Relaxed crystal structures

FeSeO4 (Cmcm), relaxed in r2SCAN+U:
{"group": "Cmcm", "cell": {"a": 5.547, "b": 8.26, "c": 6.614}, "sites": [["Fe", "4a", 0, 0, 0], ["Se", "4c", 0, 0.3513, 0.25], ["O", "8f", 0, 0.2448, 0.0421], ["O", "8g", 0.2454, 0.4681, 0.25]]}

FeO(OH) (Pmn21), relaxed in HSE06:
{"group": "Pmn2_1", "cell": {"a": 3, "b": 4.465, "c": 4.96}, "sites": [["Fe", "2a", 0, 0.2832, 0], ["O", "2a", 0, 0.4952, 0.3377], ["O", "2a", 0, 0.0017, 0.6431], ["H", "2a", 0, 0.1752, 0.5193]]}

FeReO4 (I41md), relaxed in r2SCAN+U:
{"group": "I4_1md", "cell": {"a": 6.494, "c": 6.123}, "sites": [["Fe", "4a", 0, 0, 0], ["Re", "4a", 0, 0, 0.513], ["O", "8b", 0, 0.3022, 0.9934], ["O", "8b", 0, 0.2995, 0.5131]]}

FeRhO4 (I41md), relaxed in r2SCAN+U:
{"group": "I4_1md", "cell": {"a": 6.338, "c": 6.127}, "sites": [["Fe", "4a", 0, 0, 0], ["Rh", "4a", 0, 0, 0.5092], ["O", "8b", 0, 0.3018, 1.0055], ["O", "8b", 0, 0.3046, 0.5095]]}
